Relaxed structures from a DFT study of the reaction Si (adatom) + Sb (top layer) → Si (top layer) + Sb (adatom) (an adatom's exchange into the top layer) on clean Si(001)-2×1, with its top layer of Sb

They can include metastable forms and reference structures, such as a clean host or a free molecule. Learned potentials proposed many of the starting structures, and made any amorphous part.

A slab (H32Sb16Si97), relaxed in r2SCAN+rVV10 with the first 64 atoms held:
145
Lattice="15.3748 0 0 0 15.3748 0 0 0 22.5" pbc="T T F"
H 1.922 0.789 6
H 5.766 0.789 6
H 9.609 0.789 6
H 13.453 0.789 6
H 1.922 3.055 6
H 5.766 3.055 6
H 9.609 3.055 6
H 13.453 3.055 6
H 1.922 4.633 6
H 5.766 4.633 6
H 9.609 4.633 6
H 13.453 4.633 6
H 1.922 6.899 6
H 5.766 6.899 6
H 9.609 6.899 6
H 13.453 6.899 6
H 1.922 8.476 6
H 5.766 8.476 6
H 9.609 8.476 6
H 13.453 8.476 6
H 1.922 10.742 6
H 5.766 10.742 6
H 9.609 10.742 6
H 13.453 10.742 6
H 1.922 12.32 6
H 5.766 12.32 6
H 9.609 12.32 6
H 13.453 12.32 6
H 1.922 14.586 6
H 5.766 14.586 6
H 9.609 14.586 6
H 13.453 14.586 6
Si 1.922 1.922 6.968
Si 5.766 1.922 6.968
Si 9.609 1.922 6.968
Si 13.453 1.922 6.968
Si 1.922 5.766 6.968
Si 5.766 5.766 6.968
Si 9.609 5.766 6.968
Si 13.453 5.766 6.968
Si 1.922 9.609 6.968
Si 5.766 9.609 6.968
Si 9.609 9.609 6.968
Si 13.453 9.609 6.968
Si 1.922 13.453 6.968
Si 5.766 13.453 6.968
Si 9.609 13.453 6.968
Si 13.453 13.453 6.968
Si 0 1.922 8.327
Si 3.844 1.922 8.327
Si 7.687 1.922 8.327
Si 11.531 1.922 8.327
Si 0 5.766 8.327
Si 3.844 5.766 8.327
Si 7.687 5.766 8.327
Si 11.531 5.766 8.327
Si 0 9.609 8.327
Si 3.844 9.609 8.327
Si 7.687 9.609 8.327
Si 11.531 9.609 8.327
Si 0 13.453 8.327
Si 3.844 13.453 8.327
Si 7.687 13.453 8.327
Si 11.531 13.453 8.327
Si 3.855 0.003 9.692
Si 7.676 0.003 9.692
Si 3.871 3.845 9.688
Si 7.661 3.845 9.688
Si 11.558 3.842 9.681
Si 15.347 3.842 9.68
Si 3.856 7.684 9.693
Si 7.675 7.684 9.693
Si 11.543 7.693 9.671
Si 15.363 7.693 9.671
Si 3.874 11.53 9.687
Si 7.658 11.53 9.687
Si 11.559 11.532 9.684
Si 15.348 11.532 9.684
Si 11.539 15.371 9.674
Si 15.366 15.371 9.675
Si 1.913 0.032 11.014
Si 9.618 0.032 11.015
Si 1.919 3.837 10.976
Si 9.611 3.837 10.976
Si 1.909 7.662 11.007
Si 9.622 7.662 11.007
Si 13.453 7.735 11.045
Si 1.923 11.529 10.974
Si 9.609 11.529 10.973
Si 13.452 15.329 11.045
Si 5.766 3.845 11.117
Si 13.453 3.84 11.099
Si 5.766 7.709 11.097
Si 5.766 11.526 11.125
Si 13.454 11.536 11.11
Si 5.765 15.356 11.091
Si 1.877 5.721 12.34
Si 9.654 5.721 12.339
Si 1.92 9.604 12.301
Si 9.613 9.604 12.3
Si 1.92 13.456 12.296
Si 9.612 13.455 12.296
Si 13.453 1.847 12.408
Si 1.906 1.968 12.366
Si 9.625 1.968 12.367
Si 13.454 5.835 12.401
Si 5.766 1.89 12.474
Si 5.766 5.798 12.486
Si 5.766 9.606 12.531
Si 13.453 9.617 12.494
Si 5.765 13.452 12.518
Si 13.453 13.455 12.504
Si 0.005 1.928 13.742
Si 11.526 1.928 13.742
Si 11.535 5.759 13.739
Si 15.371 5.759 13.74
Si 0.096 9.605 13.74
Si 11.436 9.605 13.739
Si 0.105 13.461 13.745
Si 3.732 13.451 13.75
Si 7.799 13.451 13.749
Si 11.427 13.46 13.746
Si 3.786 1.901 13.753
Si 7.746 1.901 13.754
Si 3.744 5.797 13.752
Si 7.788 5.796 13.752
Si 3.73 9.599 13.763
Si 7.803 9.599 13.761
Sb 0.438 0.016 15.426
Sb 11.095 0.015 15.426
Sb 3.52 3.832 15.42
Sb 8.005 3.831 15.422
Sb 11.965 3.843 15.419
Sb 14.939 3.844 15.419
Sb 0.392 7.678 15.42
Sb 11.142 7.678 15.419
Sb 0.432 11.531 15.425
Sb 3.383 11.53 15.435
Sb 8.145 11.53 15.434
Sb 11.097 11.53 15.425
Sb 3.388 15.368 15.44
Sb 8.146 15.368 15.44
Sb 3.346 7.679 15.459
Sb 8.188 7.679 15.457
Si 5.763 5.118 15.671

A slab (H32Sb16Si97), relaxed in r2SCAN+rVV10 with the first 64 atoms held:
145
Lattice="15.3748 0 0 0 15.3748 0 0 0 22.5" pbc="T T F"
H 1.922 0.789 6
H 5.766 0.789 6
H 9.609 0.789 6
H 13.453 0.789 6
H 1.922 3.055 6
H 5.766 3.055 6
H 9.609 3.055 6
H 13.453 3.055 6
H 1.922 4.633 6
H 5.766 4.633 6
H 9.609 4.633 6
H 13.453 4.633 6
H 1.922 6.899 6
H 5.766 6.899 6
H 9.609 6.899 6
H 13.453 6.899 6
H 1.922 8.476 6
H 5.766 8.476 6
H 9.609 8.476 6
H 13.453 8.476 6
H 1.922 10.742 6
H 5.766 10.742 6
H 9.609 10.742 6
H 13.453 10.742 6
H 1.922 12.32 6
H 5.766 12.32 6
H 9.609 12.32 6
H 13.453 12.32 6
H 1.922 14.586 6
H 5.766 14.586 6
H 9.609 14.586 6
H 13.453 14.586 6
Si 1.922 1.922 6.968
Si 5.766 1.922 6.968
Si 9.609 1.922 6.968
Si 13.453 1.922 6.968
Si 1.922 5.766 6.968
Si 5.766 5.766 6.968
Si 9.609 5.766 6.968
Si 13.453 5.766 6.968
Si 1.922 9.609 6.968
Si 5.766 9.609 6.968
Si 9.609 9.609 6.968
Si 13.453 9.609 6.968
Si 1.922 13.453 6.968
Si 5.766 13.453 6.968
Si 9.609 13.453 6.968
Si 13.453 13.453 6.968
Si 0 1.922 8.327
Si 3.844 1.922 8.327
Si 7.687 1.922 8.327
Si 11.531 1.922 8.327
Si 0 5.766 8.327
Si 3.844 5.766 8.327
Si 7.687 5.766 8.327
Si 11.531 5.766 8.327
Si 0 9.609 8.327
Si 3.844 9.609 8.327
Si 7.687 9.609 8.327
Si 11.531 9.609 8.327
Si 0 13.453 8.327
Si 3.844 13.453 8.327
Si 7.687 13.453 8.327
Si 11.531 13.453 8.327
Si 7.672 0.005 9.693
Si 11.547 0.005 9.693
Si 3.871 3.843 9.684
Si 7.659 3.842 9.687
Si 11.56 3.842 9.687
Si 15.348 3.843 9.684
Si 3.865 7.692 9.674
Si 7.669 7.685 9.69
Si 11.55 7.685 9.69
Si 15.355 7.692 9.675
Si 3.872 11.53 9.683
Si 7.658 11.531 9.683
Si 11.56 11.531 9.684
Si 15.347 11.53 9.683
Si 3.864 15.371 9.675
Si 15.354 15.371 9.675
Si 1.922 0.001 10.971
Si 9.609 0.035 11.019
Si 1.922 3.844 10.972
Si 9.609 3.835 10.978
Si 1.923 7.686 10.969
Si 9.61 7.662 11.008
Si 1.922 11.53 10.969
Si 9.609 11.534 10.968
Si 5.763 3.845 11.115
Si 13.455 3.844 11.116
Si 5.756 7.702 11.09
Si 13.463 7.702 11.089
Si 5.764 11.529 11.114
Si 13.455 11.529 11.114
Si 5.757 15.36 11.091
Si 13.461 15.359 11.091
Si 1.921 1.922 12.294
Si 9.609 5.721 12.34
Si 1.922 5.765 12.294
Si 1.922 9.608 12.289
Si 9.61 9.609 12.296
Si 1.921 13.452 12.289
Si 9.609 13.456 12.296
Si 9.609 1.968 12.379
Si 5.736 1.893 12.482
Si 13.482 1.893 12.482
Si 5.751 5.795 12.48
Si 13.468 5.796 12.479
Si 5.763 9.608 12.51
Si 13.456 9.608 12.511
Si 5.762 13.451 12.507
Si 13.456 13.451 12.508
Si 0.11 1.923 13.747
Si 3.733 1.923 13.747
Si 0.104 5.767 13.739
Si 3.74 5.765 13.74
Si 7.747 5.783 13.739
Si 11.473 5.783 13.738
Si 0.11 9.607 13.743
Si 3.734 9.607 13.743
Si 7.794 9.609 13.745
Si 11.425 9.61 13.746
Si 0.109 13.454 13.742
Si 3.734 13.453 13.742
Si 7.789 13.458 13.742
Si 11.428 13.458 13.742
Si 7.721 1.907 13.773
Si 11.496 1.908 13.774
Sb 0.447 0 15.428
Sb 3.398 0 15.427
Sb 0.43 3.848 15.426
Sb 3.411 3.847 15.427
Sb 7.398 3.88 15.423
Sb 11.832 3.881 15.421
Sb 0.447 7.685 15.425
Sb 3.399 7.685 15.425
Sb 8.137 7.686 15.432
Sb 11.082 7.686 15.431
Sb 0.445 11.531 15.424
Sb 3.397 11.531 15.425
Sb 8.133 11.535 15.427
Sb 11.083 11.536 15.428
Sb 8.145 15.362 15.471
Sb 11.072 15.363 15.471
Si 9.616 2.823 16.251

A slab (H32Sb16Si97), relaxed in r2SCAN+rVV10 with the first 64 atoms held:
145
Lattice="15.3748 0 0 0 15.3748 0 0 0 22.5" pbc="T T F"
H 1.922 0.789 6
H 5.766 0.789 6
H 9.609 0.789 6
H 13.453 0.789 6
H 1.922 3.055 6
H 5.766 3.055 6
H 9.609 3.055 6
H 13.453 3.055 6
H 1.922 4.633 6
H 5.766 4.633 6
H 9.609 4.633 6
H 13.453 4.633 6
H 1.922 6.899 6
H 5.766 6.899 6
H 9.609 6.899 6
H 13.453 6.899 6
H 1.922 8.476 6
H 5.766 8.476 6
H 9.609 8.476 6
H 13.453 8.476 6
H 1.922 10.742 6
H 5.766 10.742 6
H 9.609 10.742 6
H 13.453 10.742 6
H 1.922 12.32 6
H 5.766 12.32 6
H 9.609 12.32 6
H 13.453 12.32 6
H 1.922 14.586 6
H 5.766 14.586 6
H 9.609 14.586 6
H 13.453 14.586 6
Si 1.922 1.922 6.968
Si 5.766 1.922 6.968
Si 9.609 1.922 6.968
Si 13.453 1.922 6.968
Si 1.922 5.766 6.968
Si 5.766 5.766 6.968
Si 9.609 5.766 6.968
Si 13.453 5.766 6.968
Si 1.922 9.609 6.968
Si 5.766 9.609 6.968
Si 9.609 9.609 6.968
Si 13.453 9.609 6.968
Si 1.922 13.453 6.968
Si 5.766 13.453 6.968
Si 9.609 13.453 6.968
Si 13.453 13.453 6.968
Si 0 1.922 8.327
Si 3.844 1.922 8.327
Si 7.687 1.922 8.327
Si 11.531 1.922 8.327
Si 0 5.766 8.327
Si 3.844 5.766 8.327
Si 7.687 5.766 8.327
Si 11.531 5.766 8.327
Si 0 9.609 8.327
Si 3.844 9.609 8.327
Si 7.687 9.609 8.327
Si 11.531 9.609 8.327
Si 0 13.453 8.327
Si 3.844 13.453 8.327
Si 7.687 13.453 8.327
Si 11.531 13.453 8.327
Si 11.539 0.004 9.675
Si 15.367 0.004 9.674
Si 3.873 3.844 9.687
Si 7.658 3.844 9.687
Si 11.558 3.843 9.684
Si 15.347 3.843 9.684
Si 3.856 7.691 9.693
Si 7.674 7.691 9.693
Si 11.543 7.682 9.671
Si 15.363 7.682 9.671
Si 3.871 11.53 9.687
Si 7.66 11.53 9.687
Si 11.559 11.533 9.68
Si 15.347 11.533 9.681
Si 3.855 15.372 9.692
Si 7.676 15.372 9.692
Si 13.454 0.046 11.045
Si 1.922 3.846 10.973
Si 9.608 3.845 10.974
Si 13.453 7.64 11.045
Si 1.909 7.712 11.006
Si 9.622 7.711 11.006
Si 1.92 11.539 10.976
Si 9.612 11.538 10.975
Si 1.913 15.343 11.015
Si 9.618 15.342 11.015
Si 5.766 0.019 11.091
Si 5.765 3.848 11.124
Si 13.452 3.839 11.111
Si 5.765 7.665 11.099
Si 5.765 11.53 11.116
Si 13.453 11.534 11.099
Si 1.919 1.919 12.296
Si 9.611 1.919 12.296
Si 1.918 5.771 12.301
Si 9.611 5.771 12.301
Si 1.877 9.654 12.338
Si 9.656 9.654 12.336
Si 13.453 9.54 12.402
Si 1.907 13.407 12.367
Si 9.624 13.406 12.367
Si 13.453 13.528 12.408
Si 5.766 1.922 12.517
Si 13.453 1.919 12.504
Si 5.765 5.767 12.53
Si 13.452 5.759 12.495
Si 5.766 9.578 12.486
Si 5.765 13.485 12.474
Si 0.104 1.914 13.746
Si 3.732 1.923 13.749
Si 7.798 1.923 13.749
Si 11.426 1.913 13.745
Si 0.096 5.771 13.74
Si 11.434 5.771 13.74
Si 7.791 9.581 13.75
Si 11.534 9.615 13.739
Si 15.372 9.616 13.739
Si 0.005 13.447 13.742
Si 11.526 13.447 13.742
Si 3.729 5.775 13.762
Si 7.8 5.776 13.763
Si 3.743 9.58 13.751
Si 3.787 13.471 13.756
Si 7.744 13.47 13.755
Sb 3.387 0.006 15.44
Sb 8.142 0.006 15.439
Sb 0.433 3.845 15.425
Sb 3.385 3.844 15.434
Sb 8.148 3.844 15.435
Sb 11.099 3.844 15.424
Sb 0.393 7.698 15.419
Sb 11.134 7.698 15.42
Sb 3.524 11.541 15.425
Sb 8.007 11.541 15.424
Sb 11.966 11.531 15.417
Sb 14.941 11.531 15.417
Sb 0.438 15.359 15.427
Sb 11.093 15.359 15.427
Sb 3.348 7.696 15.457
Sb 8.178 7.698 15.457
Si 5.765 10.238 15.64

A slab (H32Sb16Si97), relaxed in r2SCAN+rVV10 with the first 64 atoms held:
145
Lattice="15.3748 0 0 0 15.3748 0 0 0 22.5" pbc="T T F"
H 1.922 0.789 6
H 5.766 0.789 6
H 9.609 0.789 6
H 13.453 0.789 6
H 1.922 3.055 6
H 5.766 3.055 6
H 9.609 3.055 6
H 13.453 3.055 6
H 1.922 4.633 6
H 5.766 4.633 6
H 9.609 4.633 6
H 13.453 4.633 6
H 1.922 6.899 6
H 5.766 6.899 6
H 9.609 6.899 6
H 13.453 6.899 6
H 1.922 8.476 6
H 5.766 8.476 6
H 9.609 8.476 6
H 13.453 8.476 6
H 1.922 10.742 6
H 5.766 10.742 6
H 9.609 10.742 6
H 13.453 10.742 6
H 1.922 12.32 6
H 5.766 12.32 6
H 9.609 12.32 6
H 13.453 12.32 6
H 1.922 14.586 6
H 5.766 14.586 6
H 9.609 14.586 6
H 13.453 14.586 6
Si 1.922 1.922 6.968
Si 5.766 1.922 6.968
Si 9.609 1.922 6.968
Si 13.453 1.922 6.968
Si 1.922 5.766 6.968
Si 5.766 5.766 6.968
Si 9.609 5.766 6.968
Si 13.453 5.766 6.968
Si 1.922 9.609 6.968
Si 5.766 9.609 6.968
Si 9.609 9.609 6.968
Si 13.453 9.609 6.968
Si 1.922 13.453 6.968
Si 5.766 13.453 6.968
Si 9.609 13.453 6.968
Si 13.453 13.453 6.968
Si 0 1.922 8.327
Si 3.844 1.922 8.327
Si 7.687 1.922 8.327
Si 11.531 1.922 8.327
Si 0 5.766 8.327
Si 3.844 5.766 8.327
Si 7.687 5.766 8.327
Si 11.531 5.766 8.327
Si 0 9.609 8.327
Si 3.844 9.609 8.327
Si 7.687 9.609 8.327
Si 11.531 9.609 8.327
Si 0 13.453 8.327
Si 3.844 13.453 8.327
Si 7.687 13.453 8.327
Si 11.531 13.453 8.327
Si 3.857 0.003 9.68
Si 7.658 -0.001 9.69
Si 3.869 3.843 9.681
Si 7.662 3.85 9.687
Si 11.557 3.847 9.688
Si 15.345 3.846 9.684
Si 0.015 7.675 9.651
Si 3.881 7.685 9.677
Si 7.676 7.694 9.69
Si 11.559 7.688 9.678
Si 3.865 11.534 9.678
Si 7.665 11.531 9.692
Si 11.553 11.531 9.687
Si 15.345 11.534 9.684
Si 11.546 15.37 9.696
Si 15.324 15.368 9.695
Si 1.92 3.84 10.969
Si 9.61 3.875 10.983
Si 13.501 7.634 11.027
Si 1.939 7.683 10.968
Si 9.624 7.738 10.998
Si 1.919 11.529 10.97
Si 9.614 11.549 10.996
Si 1.907 15.369 10.97
Si 9.6 15.371 10.999
Si 5.75 0.018 11.102
Si 5.762 3.847 11.109
Si 13.451 3.835 11.117
Si 5.77 7.689 11.101
Si 5.757 11.548 11.101
Si 13.448 11.518 11.109
Si 13.425 15.335 11.146
Si 1.916 1.917 12.29
Si 9.605 1.944 12.29
Si 1.93 5.762 12.288
Si 9.615 5.816 12.309
Si 1.933 9.605 12.287
Si 1.893 13.448 12.294
Si 13.522 9.522 12.387
Si 9.638 9.654 12.366
Si 9.592 13.451 12.351
Si 5.761 1.933 12.514
Si 13.453 1.911 12.508
Si 5.762 5.767 12.502
Si 13.477 5.778 12.497
Si 5.754 9.618 12.476
Si 5.727 13.479 12.492
Si 13.394 13.401 12.574
Si 0.104 1.914 13.744
Si 3.729 1.92 13.744
Si 7.794 1.946 13.748
Si 11.426 1.968 13.726
Si 0.121 5.767 13.744
Si 3.74 5.764 13.743
Si 7.783 5.786 13.744
Si 11.45 5.861 13.745
Si 0.108 9.588 13.718
Si 3.746 9.611 13.737
Si 7.75 9.644 13.728
Si 11.581 9.563 13.684
Si 3.709 13.453 13.739
Si 7.726 13.485 13.749
Si 0.081 13.434 13.754
Si 11.359 13.406 13.875
Sb 8.12 0.03 15.438
Sb 11.068 0.074 15.438
Sb 0.442 3.84 15.424
Sb 3.394 3.842 15.426
Sb 8.162 3.874 15.43
Sb 11.116 3.908 15.405
Sb 0.452 7.692 15.425
Sb 3.411 7.69 15.421
Sb 7.945 7.73 15.429
Sb 0.42 11.498 15.42
Sb 3.39 11.528 15.421
Sb 7.753 11.552 15.443
Sb 0.434 15.365 15.428
Sb 3.385 15.371 15.427
Sb 10.854 7.652 15.611
Si 12.206 9.964 15.843
Sb 10.554 11.998 15.987

A slab (H32Sb16Si97), relaxed in r2SCAN+rVV10 with the first 64 atoms held:
145
Lattice="15.3748 0 0 0 15.3748 0 0 0 22.5" pbc="T T F"
H 1.922 0.789 6
H 5.766 0.789 6
H 9.609 0.789 6
H 13.453 0.789 6
H 1.922 3.055 6
H 5.766 3.055 6
H 9.609 3.055 6
H 13.453 3.055 6
H 1.922 4.633 6
H 5.766 4.633 6
H 9.609 4.633 6
H 13.453 4.633 6
H 1.922 6.899 6
H 5.766 6.899 6
H 9.609 6.899 6
H 13.453 6.899 6
H 1.922 8.476 6
H 5.766 8.476 6
H 9.609 8.476 6
H 13.453 8.476 6
H 1.922 10.742 6
H 5.766 10.742 6
H 9.609 10.742 6
H 13.453 10.742 6
H 1.922 12.32 6
H 5.766 12.32 6
H 9.609 12.32 6
H 13.453 12.32 6
H 1.922 14.586 6
H 5.766 14.586 6
H 9.609 14.586 6
H 13.453 14.586 6
Si 1.922 1.922 6.968
Si 5.766 1.922 6.968
Si 9.609 1.922 6.968
Si 13.453 1.922 6.968
Si 1.922 5.766 6.968
Si 5.766 5.766 6.968
Si 9.609 5.766 6.968
Si 13.453 5.766 6.968
Si 1.922 9.609 6.968
Si 5.766 9.609 6.968
Si 9.609 9.609 6.968
Si 13.453 9.609 6.968
Si 1.922 13.453 6.968
Si 5.766 13.453 6.968
Si 9.609 13.453 6.968
Si 13.453 13.453 6.968
Si 0 1.922 8.327
Si 3.844 1.922 8.327
Si 7.687 1.922 8.327
Si 11.531 1.922 8.327
Si 0 5.766 8.327
Si 3.844 5.766 8.327
Si 7.687 5.766 8.327
Si 11.531 5.766 8.327
Si 0 9.609 8.327
Si 3.844 9.609 8.327
Si 7.687 9.609 8.327
Si 11.531 9.609 8.327
Si 0 13.453 8.327
Si 3.844 13.453 8.327
Si 7.687 13.453 8.327
Si 11.531 13.453 8.327
Si 15.349 0 9.681
Si 7.672 3.848 9.696
Si 11.56 3.844 9.69
Si 15.361 3.841 9.68
Si 3.895 3.851 9.695
Si 3.874 7.684 9.684
Si 7.666 7.687 9.687
Si 11.553 7.687 9.692
Si 15.353 7.685 9.678
Si 3.829 11.544 9.651
Si 7.659 11.531 9.678
Si 11.542 11.524 9.69
Si 15.337 11.533 9.677
Si 3.873 15.372 9.684
Si 7.661 15.371 9.688
Si 11.557 15.368 9.687
Si 1.923 0.004 10.969
Si 1.937 3.849 10.97
Si 9.618 3.847 10.999
Si 1.925 7.689 10.97
Si 9.605 7.669 10.996
Si 1.904 11.535 10.968
Si 9.595 11.48 10.998
Si 5.718 11.584 11.026
Si 9.608 15.343 10.983
Si 5.768 0.009 11.117
Si 13.468 3.825 11.102
Si 5.793 3.883 11.146
Si 5.771 7.701 11.109
Si 13.462 7.671 11.101
Si 13.448 11.53 11.101
Si 13.456 15.371 11.109
Si 1.927 1.927 12.29
Si 9.614 1.899 12.29
Si 1.951 5.77 12.294
Si 1.911 9.614 12.288
Si 9.603 13.402 12.309
Si 1.914 13.456 12.288
Si 9.627 5.767 12.351
Si 9.582 9.564 12.366
Si 5.697 9.697 12.387
Si 5.766 1.933 12.508
Si 13.457 1.911 12.514
Si 13.491 5.74 12.492
Si 13.464 9.6 12.476
Si 5.741 13.44 12.497
Si 13.456 13.451 12.502
Si 5.824 5.817 12.574
Si 0.115 1.924 13.744
Si 3.74 1.93 13.744
Si 7.793 1.874 13.726
Si 11.424 1.897 13.748
Si 11.492 5.733 13.749
Si 0.134 5.766 13.739
Si 0.099 9.607 13.737
Si 3.736 9.63 13.718
Si 11.468 9.574 13.728
Si 7.639 9.656 13.683
Si 7.768 13.358 13.745
Si 11.435 13.432 13.745
Si 0.104 13.454 13.743
Si 3.723 13.451 13.744
Si 3.763 5.784 13.754
Si 7.86 5.813 13.876
Sb 0.45 0.001 15.426
Sb 3.401 0.004 15.424
Sb 0.459 3.847 15.427
Sb 8.151 3.768 15.438
Sb 11.099 3.814 15.438
Sb 3.41 3.853 15.429
Sb 0.455 7.691 15.421
Sb 3.425 7.721 15.42
Sb 11.466 7.666 15.444
Sb 0.433 11.528 15.421
Sb 3.392 11.527 15.426
Sb 11.271 11.488 15.43
Sb 8.102 15.31 15.405
Sb 11.056 15.345 15.43
Sb 8.361 11.564 15.609
Si 7.01 9.25 15.839
Sb 8.665 7.219 15.989

A slab (H32Sb16Si97), relaxed in r2SCAN+rVV10 with the first 64 atoms held:
145
Lattice="15.3748 0 0 0 15.3748 0 0 0 22.5" pbc="T T F"
H 1.922 0.789 6
H 5.766 0.789 6
H 9.609 0.789 6
H 13.453 0.789 6
H 1.922 3.055 6
H 5.766 3.055 6
H 9.609 3.055 6
H 13.453 3.055 6
H 1.922 4.633 6
H 5.766 4.633 6
H 9.609 4.633 6
H 13.453 4.633 6
H 1.922 6.899 6
H 5.766 6.899 6
H 9.609 6.899 6
H 13.453 6.899 6
H 1.922 8.476 6
H 5.766 8.476 6
H 9.609 8.476 6
H 13.453 8.476 6
H 1.922 10.742 6
H 5.766 10.742 6
H 9.609 10.742 6
H 13.453 10.742 6
H 1.922 12.32 6
H 5.766 12.32 6
H 9.609 12.32 6
H 13.453 12.32 6
H 1.922 14.586 6
H 5.766 14.586 6
H 9.609 14.586 6
H 13.453 14.586 6
Si 1.922 1.922 6.968
Si 5.766 1.922 6.968
Si 9.609 1.922 6.968
Si 13.453 1.922 6.968
Si 1.922 5.766 6.968
Si 5.766 5.766 6.968
Si 9.609 5.766 6.968
Si 13.453 5.766 6.968
Si 1.922 9.609 6.968
Si 5.766 9.609 6.968
Si 9.609 9.609 6.968
Si 13.453 9.609 6.968
Si 1.922 13.453 6.968
Si 5.766 13.453 6.968
Si 9.609 13.453 6.968
Si 13.453 13.453 6.968
Si 0 1.922 8.327
Si 3.844 1.922 8.327
Si 7.687 1.922 8.327
Si 11.531 1.922 8.327
Si 0 5.766 8.327
Si 3.844 5.766 8.327
Si 7.687 5.766 8.327
Si 11.531 5.766 8.327
Si 0 9.609 8.327
Si 3.844 9.609 8.327
Si 7.687 9.609 8.327
Si 11.531 9.609 8.327
Si 0 13.453 8.327
Si 3.844 13.453 8.327
Si 7.687 13.453 8.327
Si 11.531 13.453 8.327
Si 3.874 -0.001 9.687
Si 7.658 -0.001 9.687
Si 11.559 0 9.684
Si 15.348 0 9.684
Si 3.855 3.847 9.692
Si 7.676 3.847 9.692
Si 11.539 3.84 9.674
Si 15.366 3.84 9.675
Si 3.871 7.689 9.688
Si 7.66 7.688 9.688
Si 11.558 7.686 9.681
Si 15.347 7.685 9.68
Si 3.856 11.527 9.693
Si 7.675 11.527 9.693
Si 11.543 11.537 9.671
Si 15.363 11.537 9.671
Si 13.452 3.798 11.045
Si 1.913 3.876 11.014
Si 9.618 3.876 11.015
Si 1.92 7.681 10.976
Si 9.611 7.68 10.976
Si 1.909 11.506 11.006
Si 9.622 11.505 11.007
Si 13.453 11.579 11.045
Si 1.923 15.373 10.974
Si 9.609 15.372 10.973
Si 13.453 0.005 11.111
Si 5.765 3.825 11.092
Si 5.766 7.689 11.117
Si 13.453 7.684 11.099
Si 5.766 11.552 11.098
Si 5.766 15.37 11.125
Si 1.92 1.925 12.295
Si 9.612 1.924 12.296
Si 1.877 9.566 12.338
Si 9.653 9.564 12.339
Si 1.92 13.447 12.301
Si 9.613 13.447 12.301
Si 13.453 5.69 12.408
Si 1.907 5.812 12.366
Si 9.624 5.811 12.367
Si 13.453 9.679 12.4
Si 5.765 1.921 12.518
Si 13.453 1.924 12.504
Si 5.766 5.734 12.475
Si 5.765 9.641 12.487
Si 5.766 13.45 12.531
Si 13.453 13.46 12.495
Si 0.105 1.93 13.745
Si 3.732 1.92 13.749
Si 7.799 1.92 13.749
Si 11.427 1.929 13.745
Si 0.006 5.772 13.742
Si 11.526 5.772 13.743
Si 11.534 9.603 13.739
Si 15.371 9.604 13.739
Si 0.097 13.448 13.74
Si 11.435 13.448 13.739
Si 3.787 5.746 13.754
Si 7.746 5.745 13.755
Si 3.742 9.64 13.752
Si 7.787 9.64 13.753
Si 3.73 13.442 13.763
Si 7.802 13.442 13.762
Sb 0.433 -0.001 15.424
Sb 3.384 -0.001 15.434
Sb 8.146 -0.001 15.434
Sb 11.097 -0.001 15.425
Sb 3.388 3.837 15.44
Sb 8.144 3.837 15.44
Sb 0.438 3.859 15.427
Sb 11.094 3.859 15.427
Sb 3.526 7.678 15.422
Sb 8.008 7.677 15.424
Sb 11.966 7.687 15.418
Sb 14.941 7.688 15.418
Sb 0.393 11.521 15.42
Sb 11.141 11.521 15.419
Sb 3.348 11.522 15.46
Sb 8.186 11.522 15.459
Si 5.768 8.969 15.66
